Relaxed crystal structures

LiTi2Si2 (Immm), relaxed in PBE:
{"group": "Immm", "cell": {"a": 3.813, "b": 5.218, "c": 7.424}, "sites": [["Li", "2a", 0, 0, 0], ["Si", "4h", 0, 0.2279, 0.5], ["Ti", "4j", 0.5, 0, 0.3059]]}

Li3PtSi (R3m), relaxed in PBE:
{"group": "R3m", "cell": {"a": 4.183, "c": 13.753}, "sites": [["Li", "3a", 0, 0, 0], ["Pt", "3a", 0, 0, 0.1836], ["Li", "3a", 0, 0, 0.4064], ["Li", "3a", 0, 0, 0.5962], ["Si", "3a", 0, 0, 0.8213]]}

Li5RuRhSi3 (I-4m2), relaxed in PBE:
{"group": "I-4m2", "cell": {"a": 4.108, "c": 18.982}, "sites": [["Si", "2a", 0, 0, 0], ["Li", "2b", 0, 0, 0.5], ["Ru", "2c", 0, 0.5, 0.25], ["Rh", "2d", 0, 0.5, 0.75], ["Si", "4e", 0, 0, 0.3098], ["Li", "4f", 0, 0.5, 0.1], ["Li", "4f", 0, 0.5, 0.8998]]}

Li5OsIrSi3 (R3m), relaxed in r2SCAN:
{"group": "R3m", "cell": {"a": 4.194, "c": 28.866}, "sites": [["Si", "3a", 0, 0, 0], ["Os", "3a", 0, 0, 0.0766], ["Li", "3a", 0, 0, 0.206], ["Li", "3a", 0, 0, 0.2942], ["Si", "3a", 0, 0, 0.4148], ["Li", "3a", 0, 0, 0.499], ["Si", "3a", 0, 0, 0.5844], ["Li", "3a", 0, 0, 0.7046], ["Li", "3a", 0, 0, 0.7937], ["Ir", "3a", 0, 0, 0.923]]}

Li5OsIrSi3 (R3m), relaxed in r2SCAN:
{"group": "R3m", "cell": {"a": 4.103, "c": 28.658}, "sites": [["Si", "3a", 0, 0, 0], ["Li", "3a", 0, 0, 0.0942], ["Li", "3a", 0, 0, 0.2165], ["Os", "3a", 0, 0, 0.3098], ["Si", "3a", 0, 0, 0.3981], ["Li", "3a", 0, 0, 0.503], ["Si", "3a", 0, 0, 0.6089], ["Ir", "3a", 0, 0, 0.7004], ["Li", "3a", 0, 0, 0.7912], ["Li", "3a", 0, 0, 0.9112]]}

Li2MgIrSi (R3m), relaxed in PBE:
{"group": "R3m", "cell": {"a": 4.219, "c": 13.996}, "sites": [["Li", "3a", 0, 0, 0], ["Ir", "3a", 0, 0, 0.1818], ["Li", "3a", 0, 0, 0.4008], ["Mg", "3a", 0, 0, 0.5955], ["Si", "3a", 0, 0, 0.8184]]}

Li3PdSi (R3m), relaxed in r2SCAN:
{"group": "R3m", "cell": {"a": 4.211, "c": 13.616}, "sites": [["Li", "3a", 0, 0, 0], ["Pd", "3a", 0, 0, 0.1811], ["Li", "3a", 0, 0, 0.4051], ["Li", "3a", 0, 0, 0.5938], ["Si", "3a", 0, 0, 0.8174]]}

Li3PtSi (P63/mmc), relaxed in r2SCAN:
{"group": "P6_3/mmc", "cell": {"a": 4.188, "c": 9.95}, "sites": [["Li", "2a", 0, 0, 0], ["Pt", "2b", 0, 0, 0.25], ["Si", "2c", "1/3", "2/3", 0.25], ["Li", "4f", "1/3", "2/3", 0.6254]]}

Li3PdSi (P63/mmc), relaxed in r2SCAN:
{"group": "P6_3/mmc", "cell": {"a": 4.223, "c": 9.7}, "sites": [["Li", "2a", 0, 0, 0], ["Pd", "2b", 0, 0, 0.25], ["Si", "2c", "1/3", "2/3", 0.25], ["Li", "4f", "1/3", "2/3", 0.6212]]}

Li5Ir2AlSi2 (R-3m), relaxed in PBE:
{"group": "R-3m", "cell": {"a": 4.202, "c": 28.356}, "sites": [["Al", "3a", 0, 0, 0], ["Ir", "6c", 0, 0, 0.0836], ["Li", "6c", 0, 0, 0.2002], ["Li", "6c", 0, 0, 0.2888], ["Si", "6c", 0, 0, 0.414], ["Li", "3b", 0, 0, 0.5]]}

Li5Ir2GaSi2 (R-3m), relaxed in r2SCAN:
{"group": "R-3m", "cell": {"a": 4.171, "c": 29.147}, "sites": [["Ga", "3a", 0, 0, 0], ["Ir", "6c", 0, 0, 0.0809], ["Li", "6c", 0, 0, 0.2034], ["Li", "6c", 0, 0, 0.2894], ["Si", "6c", 0, 0, 0.4161], ["Li", "3b", 0, 0, 0.5]]}
